Relaxed structures from a DFT study of the aqueous cleavage of the Si-Si bond of Si(OSiH3)3-SiH3 (a cluster model of silicon under its native oxide) by F⁻; 3 further explicit waters

They can include metastable forms and fragments. Learned potentials proposed many of the starting structures.

The reactants' complex (1 F, 18 H, 6 O and 5 Si atoms, charge -1, singlet), relaxed in B3LYP-D4 in a continuum of water:
30
pbc="F F F"
Si -2.738 1.339 1.021
O -1.668 0.194 0.474
Si -0.885 -0.354 -0.855
O -0.393 -1.871 -0.556
Si 0.673 -3.02 -0.05
O 0.431 0.612 -1.06
Si 1.809 0.745 -1.976
Si -2.25 -0.317 -2.748
F 1.551 1.091 2.855
O 3.456 0.151 1.371
O 0.519 2.691 1.075
O -0.166 -0.861 2.846
H -4.106 0.774 0.947
H -2.397 1.652 2.424
H -2.656 2.55 0.175
H 0.987 -3.902 -1.198
H 1.918 -2.381 0.438
H 0.05 -3.81 1.034
H 2.6 -0.502 -1.863
H 1.429 0.966 -3.392
H 2.574 1.9 -1.466
H -3.369 -1.281 -2.588
H -1.453 -0.689 -3.945
H -2.809 1.046 -2.941
H 2.717 0.498 1.946
H 3.107 -0.667 0.988
H 0.904 2.098 1.776
H 0.417 2.104 0.308
H -0.748 -0.644 2.101
H 0.494 -0.113 2.862

The products' complex (1 F, 18 H, 6 O and 5 Si atoms, charge -1, singlet), relaxed in B3LYP-D4 in a continuum of water:
30
pbc="F F F"
Si 0.967 -1.959 -2.351
O 0.337 -1.34 -0.966
Si -0.673 -0.055 -0.611
O -0.78 -0.54 1.061
Si -0.633 -2.03 1.719
O -0.033 1.423 -0.182
Si 0.45 2.739 -1.038
Si 3.282 -0.304 0.513
F -0.6 0.432 -2.317
O -1.505 1.453 2.749
O -2.343 -0.221 -0.781
O -3.851 1.137 1.156
H 1.922 -1.025 -2.996
H -0.094 -2.323 -3.324
H 1.7 -3.193 -1.976
H 0.777 -2.481 1.824
H -1.397 -3.056 0.961
H -1.19 -1.961 3.096
H 0.984 3.713 -0.053
H -0.682 3.376 -1.756
H 1.525 2.423 -2.009
H 2.991 0.506 -0.691
H 2.294 -0.015 1.577
H 3.253 -1.745 0.168
H -1.021 2.255 2.506
H 4.64 0.042 1.007
H -2.652 0.001 -1.672
H -1.158 0.754 2.138
H -3.138 1.354 1.793
H -3.375 0.637 0.455

An intermediate (1 F, 18 H, 6 O and 5 Si atoms, charge -1, singlet), relaxed in B3LYP-D4 in a continuum of water:
30
pbc="F F F"
Si 3.023 2.294 0.055
O 1.584 1.61 0.45
Si 0.559 0.5 -0.279
O 0.877 -1.126 0.055
Si 0.747 -1.983 1.463
O -0.571 0.597 1.103
Si -0.624 1.671 2.341
Si -1.046 1.184 -1.854
F 1.649 0.376 -1.665
O -2.264 -2.814 -1.349
O 0.445 -2.676 -2.197
O -2.814 -0.867 0.601
H 4.098 1.279 -0.083
H 3.382 3.212 1.165
H 2.935 3.082 -1.199
H 1.352 -1.247 2.599
H -0.654 -2.331 1.789
H 1.505 -3.24 1.249
H -0.684 3.077 1.862
H -1.868 1.395 3.107
H 0.525 1.538 3.272
H -0.542 2.377 -2.597
H -2.376 1.565 -1.3
H -1.291 0.131 -2.881
H -2.392 -2.101 -0.684
H 0.731 -2.094 -1.457
H -1.335 -2.73 -1.652
H 0.53 -2.125 -2.989
H -3.462 -0.235 0.256
H -2.019 -0.32 0.821

An intermediate (1 F, 18 H, 6 O and 5 Si atoms, charge -1, singlet), relaxed in B3LYP-D4 in a continuum of water:
30
pbc="F F F"
Si -1.555 1.204 -1.692
O -1.382 0.085 -0.489
Si -0.911 -1.312 0.135
O -0.347 -2.348 -0.95
Si 0.512 -2.8 -2.287
O 0.114 -1.103 1.37
Si 1.636 -1.511 1.911
Si 2.26 1.048 -0.975
F -2.225 -1.983 0.772
O -3.469 1.337 1.785
O 0.572 3.06 1.102
O -0.858 1.354 2.701
H -2.908 1.037 -2.274
H -0.533 0.984 -2.738
H -1.429 2.554 -1.108
H -0.131 -4.023 -2.819
H 1.91 -3.094 -1.904
H 0.466 -1.724 -3.302
H 2.231 -2.516 1.004
H 2.462 -0.288 1.963
H 1.479 -2.077 3.27
H 1.79 -0.404 -1.04
H 3.718 0.731 -0.639
H 2.462 1.225 -2.481
H -2.532 1.347 2.096
H -3.468 0.716 1.042
H -0.052 3.555 0.547
H 1.077 2.483 0.446
H -0.346 1.984 2.132
H -0.54 0.478 2.421
